Relaxed structures: amorphous Ti10Te90 oxide

A learned potential made each cell by melting and quenching, and DFT then relaxed it at 0 K.

A cell of the glass, with its volume free (O68Te30Ti4), relaxed in r2SCAN+rVV10:
102
Lattice="11.6531 0 0 0 11.6531 0 0 0 11.6531" pbc="T T T"
Te 4.65 3.458 0.196
O 5.631 5.21 0.252
O 5.381 10.313 0.326
O 4.114 1.275 0.735
O 5.333 7.922 0.744
O 1.707 2.922 0.788
Te 10.11 6.838 0.767
O 2.731 9.04 0.766
O 6.284 2.686 0.902
Ti 7.244 8.776 0.944
Te 5.84 0.444 1.045
O 9.185 8.463 0.971
O 8.818 3.996 1.074
O 8.018 10.633 1.17
O 1.973 5.614 1.275
O 10.776 10.983 1.399
O 7.371 6.996 1.645
Ti 4.291 9.152 1.652
O 8.985 1.433 1.786
Te 2.429 0.204 1.858
Te 5.677 6.198 1.921
O 4.016 3.835 2.071
Te 2.058 4.01 2.317
O 4.031 10.985 2.437
Te 7.809 3.275 2.476
Te 9.117 11.396 2.534
O 10.002 6.301 2.567
O 6.276 9.336 2.693
O 6.67 4.757 2.8
Te 0.644 8.934 2.783
O 0.008 2.945 2.91
O 2.436 1.538 3.15
O 3.819 8.107 3.12
O 1.502 10.6 3.151
O 7.26 0.114 3.669
O 9.168 4.1 3.85
O 10.839 9.217 3.92
O 1.467 7.855 4.066
Te 6.607 10.14 4.422
Te 9.611 5.861 4.537
Te 4.083 1.814 4.584
Te 10.923 2.582 4.554
O 7.865 6.515 4.61
O 5.096 6.694 4.828
O 2.683 5.72 4.881
Te 3.333 7.587 4.865
O 8.215 9.404 4.856
O 0.629 1.443 5.389
O 3.281 0.299 5.463
O 11.462 4.109 5.518
O 3.175 3.053 5.58
O 6.235 4.017 5.599
Ti 6.454 5.811 5.653
Te 10.52 10.114 5.773
O 5.614 1.392 5.853
Te 7.281 2.306 5.935
O 0.776 10.329 6.008
Ti 1.621 0.274 6.257
O 8.937 5 6.346
O 0.942 6.661 6.529
O 8.022 0.422 6.589
Te 2.049 5.06 6.581
O 10.423 8.501 6.704
O 9.61 2.455 7.274
O 6.269 6.401 7.344
O 3.578 5.901 7.43
O 10.485 11.28 7.63
O 7.012 2.629 7.79
Te 9.938 4.242 7.773
O 1.721 0.756 8.033
Te 11.533 7.222 8.086
Te 8.959 0.52 8.22
Te 5.045 2.587 8.329
O 5.31 0.687 8.409
O 4.723 8.435 8.423
O 1.067 8.539 8.607
Te 4.87 6.658 8.749
O 8.456 4.872 8.833
O 8.081 10.383 8.75
O 0.971 5.711 8.924
Te 8.248 8.514 9.079
O 3.316 2.404 9.528
O 9.987 8.405 9.699
Te 5.322 10.934 9.754
Te 1.979 1.142 9.852
O 0.708 2.762 9.898
O 5.721 3.364 9.891
O 3.506 11.209 10.081
O 3.203 6.926 10.229
O 9.698 3.203 10.269
Te 2.135 8.687 10.446
O 10.991 0.689 10.588
Te 8.174 4.301 10.719
O 7.292 8.696 10.701
O 6.258 0.658 10.817
Te 1.719 5.489 10.787
O 8.855 6.062 11.125
O 0.941 7.275 11.11
O 0.627 9.949 11.122
Te 10.534 10.634 11.175
O 11.516 4.811 11.377
Te 11.288 2.865 11.49

A cell of the glass, with its volume free (O66Te30Ti3), relaxed in r2SCAN+rVV10:
99
Lattice="11.7035 0 0 0 11.7035 0 0 0 11.7035" pbc="T T T"
Ti 3.264 2.008 0.126
Te 11.671 8.225 0.184
O 2.834 9.612 0.197
Te 8.146 10.154 0.249
O 1.861 0.854 0.429
O 5.093 3.178 0.473
Te 11.697 0.395 0.603
O 5.261 7.286 0.569
O 6.529 11.126 0.601
O 9.865 8.262 0.723
O 9.32 11.442 0.909
Te 9.301 2.669 1.649
O 11.322 1.875 1.684
O 2.958 3.082 1.72
O 0.503 9.237 1.673
O 2.704 7.754 1.84
O 4.847 1.073 2.044
O 9.88 4.379 2.025
O 6.407 5.14 2.008
O 1.566 5.329 2.043
O 7.854 9.284 1.958
O 4.646 9.831 1.985
O 7.245 2.578 2.126
Te 2.61 9.666 2.185
Te 5.511 3.23 2.322
Te 5.763 6.874 2.341
Te 5.787 11.227 2.594
Te 9.527 8.55 2.865
Te 1.581 3.41 2.969
O 4.183 5.965 3.017
O 8.391 6.998 3.047
O 10.878 6.826 3.123
Te 2.327 6.45 3.351
O 9.404 2.116 3.551
O 10.903 11.435 3.777
Te 9.683 5.58 3.883
Te 8.952 0.288 4.002
O 2.438 1.796 4.018
O 3.266 8.887 4.079
O 2.525 4.488 4.246
O 4.744 11.161 4.478
O 6.954 1.022 4.583
O 11.476 4.689 4.637
O 8.72 9.256 4.626
O 1.541 10.658 4.693
Te 11.63 11.185 5.527
O 7.318 4.343 5.631
O 9.676 6.771 5.559
Ti 3.091 9.89 5.565
O 4.646 2.066 5.705
O 9.456 0.448 5.78
Te 5.271 4.911 5.835
Te 5.688 0.488 5.885
O 0.536 1.254 5.911
Te 2.564 1.732 5.897
O 5.493 6.714 5.947
Te 8.434 8.064 6.199
Te 0.556 4.486 6.341
O 3.129 0.023 6.436
O 0.913 6.39 6.504
O 1.937 8.82 6.609
Te 8.327 3.095 6.65
O 4.534 9.458 6.893
O 3.516 4.633 7.009
O 9.781 9.009 7.112
O 7.021 1.841 7.18
O 10.707 4.332 7.306
O 5.852 4.434 7.677
Te 2.088 7.295 7.751
O 8.357 6.737 7.97
Te 5.552 8.512 8.137
O 7.01 9.668 8.128
Te 8.23 11.555 8.271
O 9.537 1.428 8.416
O 8.429 3.925 8.38
Te 4.343 3.586 8.479
O 0.385 0.08 8.627
Te 10.059 6.397 8.661
O 0.775 7.917 8.887
Te 11 9.558 8.859
Te 11.346 1.711 8.95
O 1.501 5.268 9.067
O 9.423 10.649 9.472
O 7.177 0.351 9.74
O 6.08 3.01 9.669
O 4.186 5.027 9.743
O 10.06 8.066 9.718
O 4.818 9.104 9.82
Te 7.594 4.622 9.949
O 9.409 5.492 10.194
O 2.944 7.151 10.531
O 2.566 3.084 10.569
Te 2.458 5.188 10.651
O 4.527 1.095 10.762
O 11.047 1.489 10.833
O 11.623 9.79 10.762
Te 6.332 1.667 11.05
O 8.15 3.354 11.161
Ti 3.994 8.366 11.303

A cell of the glass, with its volume free (O66Te30Ti3), relaxed in r2SCAN+rVV10:
99
Lattice="11.7311 0 0 0 11.7311 0 0 0 11.7311" pbc="T T T"
Te 0.464 5.349 0.005
O 4.115 2.494 0.19
O 0.17 0.099 0.384
O 5.623 0.051 0.41
O 1.439 2.879 0.37
Te 8.238 8.33 0.602
O 0.359 7.139 0.715
O 2.997 7.869 0.902
Te 4.753 8.742 0.923
O 6.827 9.502 0.939
O 0.916 9.574 1.211
O 2.58 0.328 1.371
Te 7.268 0.153 1.464
O 6.83 2.037 1.524
O 9.614 9.398 1.453
O 7.549 5.35 1.706
Te 4.037 1.481 1.788
O 0.641 4.828 1.983
Te 1.456 8.004 2.133
Ti 0.954 11.265 2.07
Ti 1.236 3.123 2.213
Te 9.31 5.29 2.217
O 9.38 3.379 2.283
O 0.113 1.636 2.467
O 5.139 7.908 2.596
O 2.99 2.846 2.65
O 8.05 7.832 2.76
O 6.245 11.161 2.924
O 11.052 10.946 3.017
O 8.401 1.008 3.22
Te 7.673 2.74 3.212
O 11.278 8.144 3.349
O 2.12 9.838 3.258
Te 9.96 9.44 3.374
Te 6.547 6.911 3.49
O 3.893 11.626 3.909
O 1.424 0.344 4.064
O 9.064 5.504 4.105
O 5.809 1.877 4.32
Te 11.645 1.476 4.433
O 0.844 3.132 4.413
Te 5.642 0.081 4.705
Te 2.66 10.551 4.949
O 6.626 8.071 4.989
O 4.307 9.394 5.028
O 8.814 2.859 5.112
O 4.443 6.575 5.216
O 6.811 4.908 5.539
O 10.333 10.706 5.746
Te 8.641 4.535 5.936
Te 1.041 4.999 5.92
Te 4.837 4.669 6.118
Te 8.519 11.725 6.187
Te 4.999 8.078 6.266
O 4.035 0.284 6.353
O 0.547 0.922 6.612
O 2.629 4.429 6.728
O 7.735 10.161 6.827
O 11.445 4.105 6.888
O 3.079 8.188 7.024
O 0.897 6.589 7.133
O 7.106 1.063 7.198
O 5.249 3.058 7.337
Te 11.386 11.159 7.341
O 5.115 5.79 7.593
O 9.715 0.438 7.668
O 8.092 3.624 7.663
Te 3.344 1.186 7.861
O 2.511 11.206 8.312
Te 6.745 2.47 8.406
Te 2.206 7.164 8.384
O 10.379 8.286 8.512
O 7.707 7.936 8.745
Te 11.047 3.171 8.873
O 4.915 0.992 8.955
Te 9.022 6.388 8.971
O 1.334 8.767 8.96
Te 8.084 9.786 8.994
O 0.959 3.775 9.519
O 10.071 4.605 9.539
O 6.248 9.911 9.457
O 11.324 11.451 9.541
O 7.456 5.669 9.949
Te 5.599 6.293 9.854
O 0.562 6.596 9.924
O 7.357 0.498 10.103
O 2.373 1.242 10.08
Te 11.365 8.277 10.11
Ti 5.756 11.552 10.245
Te 2.201 11.072 10.259
O 4.963 4.712 10.428
O 9.803 6.955 10.625
O 3.945 10.558 10.561
O 10.613 2.229 10.676
Te 2.743 3.302 10.747
O 8.764 9.504 10.85
Te 10.399 0.406 11.06
O 2.34 5.199 11.46
O 5.59 7.33 11.671

A cell of the glass, with its volume free (O68Te30Ti4), relaxed in r2SCAN+rVV10:
102
Lattice="11.6372 0 0 0 11.6372 0 0 0 11.6372" pbc="T T T"
O 8.793 0.268 0.282
O 3.153 4.047 0.322
Ti 2.961 6.128 0.295
O 9.074 4.268 0.52
O 0.335 11.058 0.529
O 10.179 6.604 0.668
Te 6.774 0.259 0.915
O 1.394 6.358 0.983
Te 11.37 8.062 0.966
O 5.795 8.585 1.131
O 9.751 9.203 1.065
O 1.681 2.156 1.343
Te 3.731 2.634 1.649
Te 0.364 3.497 1.645
O 5.366 3.879 1.665
O 4.139 6.31 1.771
O 5.16 11.25 1.802
O 10.717 2.136 1.925
O 7.719 10.56 2.007
Te 9.625 10.999 2.013
Te 7.586 3.702 2.071
Te 4.144 9.721 2.216
O 7.078 5.517 2.424
O 2.92 11.27 2.595
O 3.049 3.839 3.026
O 11.129 7.429 2.959
O 1.651 9.083 3.045
O 8.706 1.022 3.144
Te 5.126 5.409 3.069
O 9.197 3.884 3.263
O 0.465 3.805 3.502
Te 1.363 11.259 3.631
O 5.605 7.342 3.704
Te 8.352 8.433 3.697
O 6.629 3.17 3.775
Te 1.242 7.377 3.761
O 9.536 9.912 3.763
Te 9.949 2.223 3.886
O 4.755 9.851 4.043
O 1.88 1.399 4.169
Ti 2.1 3.235 4.61
O 7.14 9.229 4.905
O 9.151 7.572 5.172
O 3.142 8.097 5.206
Te 5.264 8.4 5.231
O 2.107 5.125 5.316
O 0.592 8.035 5.442
O 1.837 10.681 5.394
O 8.741 2.45 5.503
O 3.692 3.19 5.643
Te 6.972 3.215 5.646
O 7.991 5.144 5.571
O 6.505 1.211 5.769
Te 9.769 5.648 5.78
O 4.897 5.798 6.061
O 0.901 2.807 6.192
Te 2.054 8.976 6.496
Te 3.424 4.854 6.656
O 10.069 4.188 7.047
O 3.936 9.908 7.001
Te 7.758 0.525 7.082
Te 0.725 1.236 7.17
O 9.736 6.716 7.465
Te 8.832 8.432 7.494
Te 4.397 0.082 7.603
O 2.577 7.028 7.621
O 7.068 7.471 7.719
O 2.412 1.089 7.895
O 7.511 2.262 7.852
O 10.762 9.373 7.916
O 6.374 11.159 7.905
O 0.861 4.965 8.002
Ti 10.982 3.921 8.535
O 7.083 4.795 8.555
O 0.03 2.191 8.699
O 5.024 2.208 8.799
Te 6.017 6.337 8.842
O 9.094 0.538 8.992
Te 1.335 6.478 8.993
Ti 6.59 3.097 9.265
O 8.858 8.621 9.394
O 4.012 11.197 9.369
O 9.395 3.539 9.543
O 0.872 10.698 9.484
Te 10.554 9.826 9.747
O 5.39 8.849 9.849
Te 3.507 9.226 9.913
O 2.608 5.565 10.032
Te 3.686 3.139 10.101
O 5.234 4.236 10.205
O 11.209 5.112 10.168
Te 9.344 1.704 10.446
O 6.742 6.735 10.543
O 11.338 8.281 10.494
O 7.478 2.167 10.643
Te 9.457 5.536 10.835
Te 1.574 0.038 10.98
O 6.433 10.813 11.079
O 3.357 7.805 11.228
Te 6.797 8.781 11.24
O 4.202 1.831 11.366
O 2.899 10.283 11.441

A cell of the glass, with its volume free (O66Te30Ti3), relaxed in r2SCAN+rVV10:
99
Lattice="11.5925 0 0 0 11.5925 0 0 0 11.5925" pbc="T T T"
O 7.043 5.945 0.009
Te 2.253 8.187 0.011
O 3.042 2.394 0.081
O 9.003 0.157 0.169
O 5.455 3.712 0.377
Ti 7.352 4.148 0.441
O 9.28 4.229 0.4
Te 10.734 5.386 0.355
O 9.585 6.962 0.625
O 4.899 0.831 0.745
O 0.523 8.621 0.708
O 7.748 8.565 0.677
O 2.434 6.398 0.775
O 7.608 2.318 1.102
O 2.306 11.224 1.088
Te 0.666 1.004 1.45
Te 4.417 2.658 1.494
O 2.986 4.193 1.743
Te 8.712 1 1.823
O 10.367 1.958 1.803
O 4.909 6.139 2.213
O 2.755 8.427 2.213
O 7.316 4.718 2.338
Te 8.582 7.839 2.33
O 9.956 9.155 2.266
O 11.481 11.174 2.314
Te 3.064 5.913 2.532
Te 0.279 8.927 2.612
O 1.822 1.69 2.88
O 0.069 7.032 2.952
O 7.378 9.268 3.118
Te 3.964 9.493 3.363
Te 6.305 5.58 3.648
O 5.084 4.115 3.917
O 10.352 4.844 4.189
O 4.086 1.582 4.342
O 6.874 1.896 4.261
O 9.446 7.556 4.398
O 4.408 8.03 4.374
O 2.546 10.177 4.428
Te 9.109 3.477 4.525
O 8.786 11.173 4.521
O 2.128 3.579 4.703
Ti 10.974 6.609 4.724
Te 2.183 1.674 4.776
O 10.944 1.411 4.885
O 7.636 4.631 4.987
Te 7.629 9.703 4.978
O 5.96 10.562 5.115
Te 10.676 11.212 5.132
Te 5.516 2.614 5.21
O 1.186 5.983 5.379
O 0.22 8.412 5.374
Te 1.917 8.728 6.131
O 9.271 3.201 6.418
Te 1.899 4.625 6.415
O 5.232 5.539 6.372
O 0.346 3.494 6.538
O 10.231 6.175 6.567
O 3.079 2.412 6.741
Te 8.423 6.864 6.716
O 10.127 11.082 6.899
O 1.464 10.364 6.974
O 5.303 0.894 7.086
O 7.477 10.621 7.19
Te 5.602 10.606 7.277
O 6.296 7.981 7.359
Te 4.866 6.829 7.634
O 9.091 8.373 7.609
Te 10.528 3.84 7.807
O 1.639 7.728 7.802
O 8.089 5.7 8.22
O 0.797 5.272 8.306
Ti 9.12 10.181 8.34
Te 3.714 1.741 8.361
Te 6.642 4.193 8.444
O 10.82 2.163 8.581
Te 0.127 7.003 8.811
O 4.84 3.127 8.886
Te 0.697 11.042 8.876
O 10.901 9.782 9.042
O 8.93 0.353 9.098
O 5.555 5.68 9.073
O 2.167 2.757 9.196
O 5.649 10.91 9.28
O 8.131 9.581 9.794
O 7.415 3.709 10.049
O 1.905 10.117 9.958
O 10.54 5.734 10.114
Te 9.822 1.435 10.302
O 1.302 7.031 10.329
O 6.102 8.252 10.416
O 11.422 0.43 10.576
Te 2.284 3.922 10.708
Te 7.898 7.356 10.716
Te 6.495 10.099 10.825
O 0.542 3.649 11.232
Te 3.54 11.53 11.283
O 4.469 9.917 11.562
